Relaxed surfaces of ErCl2 (P63/mmc)

Miller indices refer to the conventional cell with roughly a = 3.6 Å, c = 12.8 Å. A slab's termination, or an adsorbate's site, needn't be the most stable one. Unless it was free, the lattice is the bulk crystal's, which may come from another functional.

A (0001) slab (4 Cl and 2 Er atoms), relaxed in r2SCAN+rVV10:
6
Lattice="3.628 0 0 -1.814 3.1419 0 0 0 25.1393" pbc="T T F"
Cl 0 2.095 7.632
Er 1.814 1.047 9.347
Cl 0 2.095 11.058
Cl 1.814 1.047 14.082
Er 0 2.095 15.792
Cl 1.814 1.047 17.508
